Relaxed structures from a DFT study of the Ga vacancy at the threading screw (c-type) dislocation in GaN (P63mc)

They can include metastable forms and reference structures, such as a clean host or a free molecule. Learned potentials proposed many of the starting structures, and made any amorphous part.

The defect in the dipole's cell (Ga335N336, charge +3, net moment 2 μB), relaxed in r2SCAN:
671
Lattice="17.5781 -19.2567 2.5678 20.6375 19.2567 -2.5087 0 0 10.3674" pbc="T T T"
N 15.35 13.328 -1.363
N 16.952 10.551 -1.328
N 23.304 10.559 -1.321
N 24.888 13.323 -1.302
N 20.128 10.555 -1.247
N 18.529 13.322 -1.179
N 21.71 13.324 -1.163
N 23.286 16.088 -0.987
Ga 13.756 8.708 -0.898
Ga 26.516 8.713 -0.927
N 20.104 16.084 -0.939
Ga 15.335 11.471 -0.782
Ga 24.918 11.463 -0.751
Ga 15.36 5.963 -0.65
Ga 24.925 5.974 -0.725
Ga 16.942 8.716 -0.678
Ga 23.327 8.719 -0.691
Ga 20.136 8.717 -0.606
Ga 18.529 11.465 -0.614
Ga 21.724 11.465 -0.605
Ga 16.919 14.213 -0.554
Ga 18.55 5.968 -0.514
Ga 21.741 5.969 -0.534
Ga 20.117 14.209 -0.455
Ga 23.311 14.211 -0.512
Ga 23.357 3.22 -0.375
Ga 16.975 3.219 -0.328
Ga 20.163 3.221 -0.287
N 4.258 3.231 -0.232
Ga 18.508 16.949 -0.225
Ga 21.694 16.957 -0.218
Ga 12.221 0.496 0.015
Ga 15.404 0.475 -0.014
Ga 18.595 0.472 -0.001
Ga 21.798 0.477 0.007
Ga 25.014 0.479 0.022
N 32.798 3.197 -0.01
N 7.499 3.219 0.09
Ga 2.63 2.285 0.244
N 9.285 0.346 0.264
Ga 23.391 -2.268 0.423
Ga 5.82 2.28 0.385
Ga 34.454 2.268 0.377
N 31.209 5.936 0.432
N 28.207 -3.313 0.548
Ga 13.83 -2.284 0.461
N 9.052 5.95 0.53
Ga 31.237 2.19 0.613
N 29.559 3.127 0.595
Ga 26.573 -2.362 0.737
N 10.617 8.709 0.72
N 29.65 8.717 0.696
N 29.786 -5.971 0.848
Ga 24.967 -5.035 0.825
N 8.951 -3.157 0.768
Ga 32.859 5.012 0.809
N 7.424 -5.933 0.902
Ga 12.242 -5.043 0.879
Ga 10.645 -2.293 0.898
Ga 9.044 2.409 0.902
N 10.732 3.22 0.857
Ga 7.391 5.04 0.898
N 28.057 5.941 0.858
N 29.03 -0.39 1.013
N 12.223 5.953 0.993
N 26.483 8.72 1.029
Ga 10.645 -7.788 1.113
Ga 26.552 -7.804 1.112
N 27.666 0.11 1.124
N 13.791 8.71 1.057
N 31.313 -3.128 1.204
N 26.457 3.16 1.24
Ga 29.681 4.972 1.248
N 24.901 5.946 1.231
Ga 8.983 7.79 1.174
N 15.374 11.471 1.173
N 24.895 11.489 1.204
Ga 28.127 -5.082 1.255
Ga 9.059 -5.013 1.343
N 5.81 -3.173 1.317
N 15.375 5.931 1.306
N 16.959 8.705 1.277
N 20.134 8.711 1.347
N 23.311 8.717 1.263
N 18.544 11.474 1.34
N 21.719 11.48 1.349
N 13.803 3.149 1.448
Ga 10.585 5.055 1.42
N 18.552 5.941 1.441
N 21.727 5.948 1.42
N 16.958 14.235 1.401
N 23.301 14.248 1.442
Ga 7.47 -7.789 1.471
Ga 29.738 -7.801 1.477
N 34.493 -3.161 1.545
Ga 29.592 -2.249 1.514
Ga 28.028 2.095 1.494
Ga 28.108 7.777 1.493
N 20.126 14.238 1.499
N 16.975 3.171 1.629
N 23.318 3.18 1.58
Ga 12.165 7.804 1.558
Ga 31.295 -5.016 1.718
N 7.178 -0.393 1.705
N 20.152 3.179 1.668
Ga 26.528 5.024 1.734
Ga 26.516 10.548 1.687
Ga 13.75 10.551 1.67
N 18.532 16.995 1.729
N 21.705 16.999 1.737
Ga 5.866 -5.052 1.775
N 4.173 -0.4 1.823
Ga 24.928 7.796 1.809
Ga 7.39 -2.294 1.897
N 1.033 -0.414 1.861
N 32.911 -0.386 1.883
N 36.09 -0.419 1.926
N 15.403 0.403 1.942
Ga 13.763 5.047 1.882
Ga 15.349 7.797 1.85
Ga 16.939 10.545 1.901
Ga 23.326 10.55 1.909
Ga 15.342 13.286 1.866
Ga 24.916 13.302 1.926
N 12.23 0.324 1.971
N 18.584 0.419 1.956
N 21.763 0.419 1.965
N 24.91 0.405 1.969
Ga 23.336 5.057 2.045
Ga 18.542 7.8 1.994
Ga 21.735 7.803 1.981
Ga 20.132 10.548 1.983
Ga 12.232 2.264 2.069
Ga 16.958 5.05 2.098
Ga 20.148 5.054 2.149
Ga 18.529 13.291 2.05
Ga 21.722 13.296 2.066
Ga 4.235 -2.295 2.197
Ga 32.872 -2.306 2.183
N 2.628 2.345 2.2
Ga 24.916 2.315 2.232
Ga 23.308 16.044 2.24
N 15.397 -16.032 2.302
N 18.615 -16.027 2.256
N 17.007 -2.334 2.272
N 20.202 -2.327 2.269
Ga 8.778 0.358 2.306
Ga 15.394 2.298 2.319
N 34.451 2.337 2.342
N 5.816 2.359 2.335
Ga 20.117 16.037 2.289
N 13.822 -2.35 2.414
N 23.407 -2.326 2.383
Ga 18.57 2.303 2.391
Ga 21.748 2.308 2.381
N 17.003 -13.291 2.497
N 20.218 -13.289 2.517
N 18.607 -5.07 2.484
N 13.787 -13.298 2.633
N 18.609 -10.55 2.604
N 17.005 -7.813 2.621
N 20.211 -7.808 2.622
N 15.408 -5.077 2.569
N 21.807 -5.065 2.551
Ga 2.601 0.457 2.601
Ga 5.706 0.459 2.618
N 31.248 2.375 2.608
N 23.431 -13.296 2.708
N 15.399 -10.554 2.668
N 21.818 -10.55 2.694
N 26.62 -2.382 2.682
Ga 13.86 -0.457 2.744
Ga 17.009 -0.452 2.695
Ga 20.177 -0.445 2.702
Ga 34.553 0.444 2.698
Ga 37.674 0.453 2.674
Ga 17.015 -16.974 2.804
N 13.802 -7.815 2.774
N 23.41 -7.803 2.775
N 12.216 -5.078 2.833
N 24.999 -5.056 2.783
Ga 26.424 -0.487 2.771
Ga 23.33 -0.432 2.754
N 32.846 5.084 2.767
N 12.19 -10.551 2.882
N 25.016 -10.55 2.938
N 10.66 -2.366 2.862
Ga 31.675 0.609 2.879
N 8.982 2.212 2.877
N 7.437 5.033 2.852
Ga 18.612 -3.203 2.978
Ga 21.792 -3.194 3.034
Ga 4.202 3.209 2.994
Ga 15.415 -14.226 3.114
Ga 18.606 -14.221 3.061
N 10.602 -7.778 3.07
N 26.6 -7.79 3.069
Ga 15.442 -3.212 3.052
Ga 10.81 -0.51 3.078
N 9.031 7.767 3.131
Ga 21.792 -14.221 3.161
Ga 17.013 -11.471 3.229
Ga 20.2 -11.466 3.244
Ga 17.022 -5.963 3.195
Ga 20.202 -5.954 3.189
N 28.198 -5.03 3.217
Ga 32.895 3.231 3.201
N 29.63 4.994 3.203
Ga 15.424 -8.722 3.325
Ga 18.61 -8.713 3.254
Ga 21.792 -8.709 3.335
Ga 23.378 -5.949 3.34
N 9.005 -4.992 3.304
Ga 12.297 -3.237 3.33
Ga 24.971 -3.19 3.263
Ga 7.374 3.162 3.307
Ga 13.822 -11.475 3.364
Ga 23.383 -11.465 3.418
N 7.428 -7.762 3.429
N 29.778 -7.785 3.435
Ga 13.845 -5.977 3.361
N 10.631 4.981 3.38
Ga 12.231 -8.719 3.544
N 29.875 -2.327 3.469
N 27.962 2.109 3.535
N 12.202 7.767 3.515
N 28.065 7.775 3.451
Ga 10.637 -11.492 3.643
Ga 24.97 -8.707 3.563
N 13.779 10.548 3.626
N 26.482 10.553 3.643
Ga 10.649 -5.951 3.703
Ga 26.549 -5.944 3.655
N 5.839 -4.988 3.733
N 31.379 -5.032 3.674
Ga 29.591 3.142 3.721
N 26.469 5.007 3.692
Ga 31.27 5.926 3.654
Ga 28.155 -3.188 3.783
N 13.799 4.999 3.838
Ga 8.978 5.937 3.755
N 15.372 7.778 3.805
N 24.894 7.787 3.764
N 15.348 13.334 3.82
Ga 9.056 -8.714 3.87
Ga 28.145 -8.705 3.899
N 7.422 -2.178 3.857
N 18.545 7.789 3.947
N 21.719 7.794 3.935
Ga 10.57 8.712 3.948
Ga 29.694 8.701 3.921
N 16.949 10.555 3.856
N 20.127 10.558 3.937
N 23.306 10.557 3.863
N 24.887 13.321 3.881
Ga 9.055 -3.19 3.978
N 12.256 2.194 4.018
N 23.302 5.031 3.999
N 18.527 13.325 4.005
N 21.71 13.324 4.021
Ga 7.467 -5.951 4.129
Ga 29.731 -5.958 4.077
N 32.958 -2.26 4.141
Ga 10.619 3.186 4.063
N 16.967 5.018 4.052
N 20.137 5.028 4.103
Ga 28.105 5.945 4.091
N 4.249 -2.241 4.153
N 24.861 2.263 4.183
Ga 12.17 5.959 4.221
N 20.101 16.087 4.245
N 23.284 16.088 4.197
N 15.39 2.252 4.272
N 18.562 2.266 4.345
N 21.728 2.271 4.335
Ga 13.752 8.718 4.285
Ga 26.518 8.709 4.257
Ga 31.334 -3.254 4.432
Ga 29.843 -0.693 4.398
Ga 26.518 3.205 4.426
Ga 15.333 11.476 4.403
Ga 24.918 11.461 4.433
Ga 5.875 -3.2 4.543
Ga 15.357 5.968 4.533
Ga 24.928 5.965 4.455
Ga 16.94 8.72 4.506
Ga 23.329 8.716 4.492
N 2.652 0.496 4.554
N 5.861 0.518 4.553
N 37.681 0.491 4.628
Ga 21.736 5.977 4.65
Ga 20.134 8.72 4.578
Ga 18.528 11.467 4.571
Ga 21.724 11.465 4.579
Ga 16.918 14.218 4.633
N 13.767 -0.497 4.701
N 16.977 -0.487 4.65
N 20.165 -0.48 4.659
N 23.329 -0.472 4.711
N 26.421 -0.462 4.716
N 31.37 0.409 4.734
N 34.511 0.483 4.653
Ga 13.776 3.223 4.671
Ga 18.547 5.972 4.67
Ga 20.115 14.211 4.73
Ga 23.31 14.211 4.672
N 17.012 -16.92 4.761
Ga 34.509 -3.232 4.767
Ga 28.012 0.541 4.831
Ga 23.33 3.243 4.809
N 18.598 -3.224 4.933
Ga 7.481 -0.449 4.936
Ga 16.969 3.223 4.856
Ga 20.151 3.228 4.896
N 18.61 -14.177 5.016
N 15.387 -3.228 5.008
N 21.806 -3.219 4.99
N 10.471 -0.385 5.038
N 4.259 3.232 4.952
Ga 18.503 16.957 4.96
Ga 21.692 16.959 4.967
N 15.407 -14.181 5.069
N 21.81 -14.176 5.115
N 17.002 -5.965 5.149
N 20.212 -5.962 5.144
Ga 1.058 -0.468 5.092
Ga 4.246 -0.466 5.058
N 17.007 -11.442 5.182
N 20.213 -11.44 5.198
N 18.61 -8.703 5.207
N 25.028 -3.19 5.224
Ga 32.97 -0.537 5.164
Ga 36.105 -0.478 5.165
Ga 12.218 0.498 5.199
Ga 15.396 0.476 5.17
Ga 18.576 0.475 5.186
Ga 21.743 0.49 5.207
Ga 24.893 0.53 5.187
N 32.826 3.222 5.157
N 13.803 -11.443 5.319
N 15.402 -8.704 5.279
N 21.818 -8.704 5.289
N 13.791 -5.965 5.317
N 23.421 -5.954 5.296
N 12.166 -3.21 5.29
N 7.5 3.22 5.274
N 23.417 -11.459 5.373
N 9.284 0.346 5.449
Ga 2.633 2.285 5.428
Ga 15.428 -16.053 5.529
Ga 18.606 -16.049 5.484
N 12.194 -8.709 5.5
N 25.015 -8.713 5.519
Ga 17.009 -2.283 5.501
Ga 20.193 -2.275 5.496
N 10.601 -11.479 5.6
N 26.612 -5.942 5.609
Ga 13.828 -2.285 5.644
Ga 23.371 -2.255 5.602
Ga 5.821 2.28 5.569
Ga 34.468 2.272 5.57
N 31.225 5.953 5.613
Ga 17.014 -13.299 5.725
Ga 20.196 -13.295 5.746
N 10.586 -5.943 5.661
Ga 18.609 -5.035 5.714
N 29.549 3.195 5.685
N 9.052 5.952 5.713
Ga 18.607 -10.544 5.834
N 9.014 -8.71 5.826
Ga 15.423 -5.042 5.798
Ga 21.793 -5.025 5.782
N 28.223 -3.109 5.757
Ga 31.254 2.336 5.836
Ga 13.833 -13.297 5.857
Ga 23.38 -13.307 5.935
Ga 15.422 -10.548 5.897
Ga 21.794 -10.543 5.923
N 28.191 -8.717 5.855
Ga 17.016 -7.793 5.851
Ga 20.203 -7.787 5.852
Ga 26.54 -2.161 5.911
N 10.616 8.713 5.904
N 29.65 8.723 5.878
Ga 13.828 -7.801 6.003
Ga 23.387 -7.779 6.005
N 29.772 -5.93 6.03
Ga 24.973 -5.001 6.012
N 8.95 -3.158 5.952
N 10.732 3.221 6.04
Ga 32.876 5.035 6.008
N 28.057 5.958 6.046
Ga 12.229 -10.558 6.107
N 7.424 -5.935 6.086
Ga 12.241 -5.045 6.063
Ga 10.644 -2.294 6.082
Ga 9.044 2.409 6.086
Ga 7.392 5.041 6.081
Ga 24.976 -10.547 6.165
N 12.223 5.954 6.176
N 13.789 8.714 6.24
N 26.48 8.725 6.212
Ga 10.644 -7.79 6.296
Ga 26.561 -7.773 6.295
Ga 28.134 -4.975 6.413
N 31.308 -3.11 6.392
N 26.474 3.18 6.381
Ga 29.697 5.012 6.426
N 24.894 5.956 6.408
Ga 8.983 7.792 6.357
N 23.308 8.72 6.445
N 15.372 11.475 6.357
N 24.893 11.491 6.388
Ga 9.058 -5.014 6.527
N 5.809 -3.174 6.501
N 15.375 5.932 6.49
N 16.958 8.706 6.46
N 20.134 8.711 6.531
N 18.542 11.476 6.524
N 21.717 11.481 6.532
N 13.804 3.149 6.631
Ga 10.585 5.055 6.604
N 18.553 5.94 6.625
N 21.729 5.946 6.605
N 16.955 14.242 6.586
N 23.3 14.249 6.626
Ga 7.47 -7.791 6.655
Ga 29.728 -7.773 6.66
N 34.49 -3.155 6.726
Ga 12.165 7.806 6.741
Ga 28.107 7.791 6.681
N 20.125 14.24 6.683
N 28.225 0.422 6.844
N 16.978 3.17 6.813
N 23.337 3.178 6.768
Ga 31.296 -5.007 6.904
Ga 29.687 -2.161 6.898
N 7.176 -0.394 6.889
Ga 28.121 2.377 6.926
N 20.16 3.177 6.853
Ga 26.518 5.046 6.917
Ga 13.748 10.555 6.852
Ga 26.514 10.552 6.871
N 18.529 16.995 6.913
N 21.703 16.999 6.921
Ga 5.865 -5.053 6.959
N 1.024 -0.413 7.047
N 4.17 -0.4 7.008
Ga 15.349 7.798 7.033
Ga 24.925 7.803 6.993
Ga 15.337 13.291 7.049
Ga 7.389 -2.294 7.081
N 32.864 -0.372 7.104
N 36.062 -0.409 7.12
N 15.407 0.403 7.127
N 18.596 0.419 7.143
Ga 13.763 5.048 7.066
Ga 16.937 10.547 7.085
Ga 23.324 10.553 7.092
Ga 24.915 13.304 7.109
N 12.232 0.324 7.154
N 21.799 0.422 7.164
N 25.04 0.412 7.17
Ga 23.34 5.058 7.234
Ga 18.542 7.8 7.177
Ga 21.735 7.803 7.166
Ga 20.131 10.549 7.167
Ga 18.526 13.294 7.233
Ga 21.72 13.297 7.249
Ga 12.234 2.264 7.253
Ga 16.959 5.05 7.282
Ga 20.15 5.053 7.334
N 18.619 -16.024 7.44
Ga 4.234 -2.295 7.381
Ga 32.88 -2.292 7.387
N 29.437 -0.211 7.381
N 2.627 2.344 7.384
Ga 24.951 2.323 7.418
Ga 23.306 16.045 7.424
N 15.405 -16.029 7.485
N 17.01 -2.332 7.455
N 20.207 -2.323 7.452
Ga 8.777 0.357 7.49
Ga 15.397 2.298 7.503
N 34.446 2.344 7.525
N 5.816 2.358 7.518
Ga 20.114 16.039 7.472
N 13.823 -2.349 7.597
N 23.411 -2.31 7.556
Ga 18.577 2.303 7.576
Ga 21.763 2.31 7.569
N 17.007 -13.289 7.68
N 20.22 -13.286 7.701
N 18.61 -5.067 7.668
N 21.812 -5.054 7.736
N 13.796 -13.29 7.814
N 18.611 -10.548 7.787
N 17.008 -7.81 7.804
N 20.213 -7.803 7.806
N 15.409 -5.075 7.752
Ga 2.596 0.456 7.785
Ga 5.704 0.458 7.801
N 31.234 2.435 7.782
N 23.432 -13.295 7.892
N 15.403 -10.55 7.852
N 21.82 -10.544 7.878
N 26.639 -2.157 7.94
Ga 13.862 -0.456 7.928
Ga 17.017 -0.451 7.879
Ga 20.202 -0.442 7.889
Ga 23.417 -0.418 7.927
Ga 34.482 0.452 7.891
Ga 37.655 0.454 7.858
Ga 31.322 0.555 7.886
Ga 17.021 -16.972 7.99
N 13.804 -7.812 7.957
N 23.416 -7.786 7.96
N 12.216 -5.077 8.016
N 25.018 -5.009 7.965
N 10.661 -2.365 8.046
Ga 26.752 -0.215 8.031
N 7.436 5.03 8.035
N 32.853 5.079 7.961
N 12.194 -10.544 8.063
N 25.016 -10.547 8.12
N 8.982 2.211 8.06
Ga 18.61 -14.219 8.246
N 26.597 -7.785 8.25
Ga 15.444 -3.21 8.235
Ga 18.617 -3.199 8.161
Ga 21.803 -3.181 8.217
Ga 4.2 3.207 8.178
Ga 15.421 -14.222 8.299
Ga 21.793 -14.22 8.345
N 10.603 -7.775 8.254
Ga 10.811 -0.509 8.261
N 9.03 7.761 8.315
Ga 17.016 -11.468 8.412
Ga 20.202 -11.462 8.428
Ga 18.612 -8.71 8.437
Ga 17.025 -5.96 8.378
Ga 20.207 -5.949 8.373
N 28.185 -5.022 8.365
Ga 25.001 -3.12 8.42
Ga 32.875 3.207 8.397
N 29.646 5.033 8.39
Ga 13.827 -11.468 8.549
Ga 15.427 -8.719 8.509
Ga 21.797 -8.7 8.517
Ga 13.847 -5.974 8.544
Ga 23.393 -5.925 8.518
N 9.005 -4.991 8.488
Ga 12.298 -3.236 8.513
Ga 7.374 3.16 8.49
Ga 23.383 -11.464 8.601
N 7.428 -7.76 8.612
N 29.774 -7.775 8.616
N 10.632 4.979 8.564
N 28.064 7.787 8.637
Ga 12.234 -8.714 8.727
Ga 24.97 -8.704 8.745
N 12.205 7.761 8.698
Ga 10.643 -11.477 8.827
Ga 26.55 -5.939 8.829
N 29.843 -2.32 8.842
N 27.987 2.303 8.805
Ga 31.282 5.942 8.839
N 13.788 10.533 8.807
N 26.481 10.557 8.827
Ga 10.649 -5.949 8.886
N 5.838 -4.987 8.917
N 31.375 -5.024 8.855
N 26.45 5.034 8.872
Ga 8.978 5.932 8.938
N 24.889 7.796 8.948
Ga 28.15 -3.208 8.979
N 7.422 -2.178 9.04
Ga 29.615 3.201 8.999
N 13.801 4.996 9.022
N 15.377 7.772 8.988
Ga 9.056 -8.709 9.054
Ga 28.143 -8.701 9.081
N 18.547 7.785 9.131
N 21.721 7.789 9.119
Ga 10.571 8.702 9.131
Ga 29.696 8.705 9.106
Ga 9.055 -3.189 9.161
N 12.258 2.193 9.202
Ga 10.62 3.184 9.247
N 16.97 5.014 9.236
N 23.309 5.018 9.187
Ga 7.466 -5.949 9.313
Ga 29.726 -5.946 9.257
N 32.953 -2.254 9.331
N 4.248 -2.24 9.336
N 20.141 5.022 9.287
Ga 28.099 5.953 9.267
N 24.903 2.233 9.378
Ga 12.171 5.954 9.405
Ga 29.586 -0.496 9.537
N 15.394 2.251 9.456
N 18.57 2.263 9.53
N 21.746 2.264 9.521
Ga 31.33 -3.245 9.638
Ga 26.544 3.224 9.638
Ga 5.874 -3.199 9.727
N 2.647 0.496 9.738
N 5.86 0.518 9.736
N 16.989 -0.486 9.834
N 20.197 -0.48 9.843
N 31.274 0.457 9.844
N 34.476 0.481 9.843
N 37.668 0.49 9.812
N 17.01 -16.919 9.946
N 13.772 -0.497 9.885
N 23.425 -0.485 9.883
Ga 13.779 3.221 9.856
Ga 34.502 -3.222 9.955
N 18.603 -3.222 10.116
Ga 7.48 -0.449 10.12
N 18.61 -14.178 10.2
N 15.39 -3.226 10.192
N 21.816 -3.215 10.176
Ga 4.243 -0.465 10.241
N 10.473 -0.385 10.221
N 15.409 -14.18 10.253
N 21.809 -14.178 10.298
N 17.003 -5.963 10.332
N 20.212 -5.962 10.327
Ga 1.05 -0.467 10.273
Ga 32.864 -0.491 10.265
Ga 36.079 -0.476 10.335
N 17.008 -11.442 10.366
N 20.212 -11.442 10.381
N 18.61 -8.703 10.391
N 25.018 -3.226 10.379
N 26.811 -0.462 10.354
N 13.805 -11.442 10.503
N 15.403 -8.703 10.463
N 21.814 -8.709 10.471
N 13.793 -5.962 10.5
N 23.415 -5.965 10.474
N 12.168 -3.209 10.474
N 23.414 -11.464 10.556
Ga 15.42 -16.055 10.712
Ga 18.603 -16.05 10.668
N 12.196 -8.705 10.683
N 25.006 -8.73 10.701
Ga 17.013 -2.282 10.684
Ga 20.201 -2.276 10.68
N 10.607 -11.464 10.783
N 26.597 -5.989 10.788
N 10.586 -5.941 10.845
Ga 17.014 -13.3 10.909
Ga 20.196 -13.296 10.929
Ga 18.61 -5.034 10.897
Ga 13.834 -13.299 11.044
Ga 18.607 -10.544 11.017
N 9.015 -8.706 11.01
N 28.192 -8.731 11.039
Ga 17.016 -7.792 11.035
Ga 20.202 -7.788 11.035
Ga 15.425 -5.041 10.982
Ga 21.794 -5.027 10.963
Ga 23.379 -13.312 11.118
Ga 15.423 -10.547 11.082
Ga 21.793 -10.546 11.106
Ga 13.829 -7.799 11.187
Ga 23.383 -7.789 11.187
Ga 12.234 -10.552 11.292
Ga 24.972 -10.558 11.349
